Relaxed point defects in BP (P63mc)

Each is one defect in a periodic cell, named by the atoms that it adds and removes. Nearby atoms may have rearranged, and its site needn't be the most stable one. Unless it was free, the lattice is the bulk crystal's, which may come from another functional.

One interstitial B atom (B37P36, charge +3), loosely relaxed in r2SCAN:
73
Lattice="9.5971 0 0 4.7985 8.3113 0 0 0 10.5287" pbc="T T T"
B 4.811 2.775 0.01
B 8.024 2.764 0.016
B 9.599 5.542 0.005
B 12.794 5.543 0
B 6.407 5.56 0.016
B 11.197 8.309 0
P 3.207 0.038 1.939
P 1.648 2.766 1.938
P 3.176 5.499 1.948
P 14.245 8.221 1.924
P 4.832 2.786 1.96
P 8 2.759 1.976
P 6.388 5.544 1.977
P 9.592 5.538 1.956
P 11.145 8.307 1.95
B 6.411 1.828 2.634
B 3.235 1.863 2.617
B 4.788 4.627 2.635
B 8.005 4.618 2.634
B 11.182 4.597 2.624
B 12.685 7.326 2.613
B 6.412 7.434 2.647
B 9.564 7.379 2.627
B 9.667 1.835 2.658
B 0.648 0.38 3.602
P 3.195 1.84 4.599
P 6.382 1.839 4.611
P 4.782 4.599 4.611
P 8.007 4.627 4.609
P 11.204 4.642 4.603
P 9.628 7.385 4.607
P 12.762 7.361 4.584
P 9.613 1.97 4.677
P 6.514 7.345 4.674
B 0.001 0.002 5.224
B 3.263 0.007 5.294
B 6.415 0.004 5.282
B 1.637 2.817 5.294
B 4.798 2.766 5.285
B 7.944 2.783 5.296
B 3.211 5.547 5.285
B 6.376 5.495 5.292
B 9.61 5.551 5.28
P 0.018 0.008 7.226
P 3.226 0.003 7.245
P 1.618 2.786 7.243
P 4.805 2.766 7.24
P 8.005 2.775 7.249
P 3.204 5.543 7.236
P 9.607 5.542 7.233
P 11.206 8.304 7.235
P 6.411 5.541 7.252
B 1.623 0.933 7.869
B 4.815 0.927 7.896
B 8.007 0.925 7.874
B 3.218 3.701 7.896
B 6.406 3.698 7.903
B 9.609 3.7 7.89
B 4.809 6.47 7.879
B 8.013 6.468 7.891
B 11.205 6.465 7.892
P 1.621 0.938 9.857
P 4.812 0.933 9.87
P 7.997 0.927 9.871
P 3.215 3.703 9.868
P 6.405 3.702 9.893
P 9.606 3.703 9.869
P 4.801 6.465 9.873
P 8.006 6.471 9.871
P 11.194 6.466 9.868
B 0.026 0.016 10.488
B 3.21 0.004 10.52
B 1.608 2.778 10.522
